Relaxed surfaces of Ti2GeC (P63/mmc)

Miller indices refer to the conventional cell with roughly a = 3.1 Å, c = 12.9 Å. A slab's termination, or an adsorbate's site, needn't be the most stable one. Unless it was free, the lattice is the bulk crystal's, which may come from another functional.

A (0001) slab with Ge beyond the crystal's formula (C2Ge3Ti4), relaxed in r2SCAN:
9
Lattice="3.0842 0 0 -1.5421 2.671 0 0 0 27.6123" pbc="T T F"
Ge 1.542 0.89 7.189
Ti 0 1.781 9.436
C 0 0 10.586
Ti 1.542 0.89 11.735
Ge 0 1.781 13.806
Ti 1.542 0.89 15.877
C 0 0 17.026
Ti 0 1.781 18.176
Ge 1.542 0.89 20.423
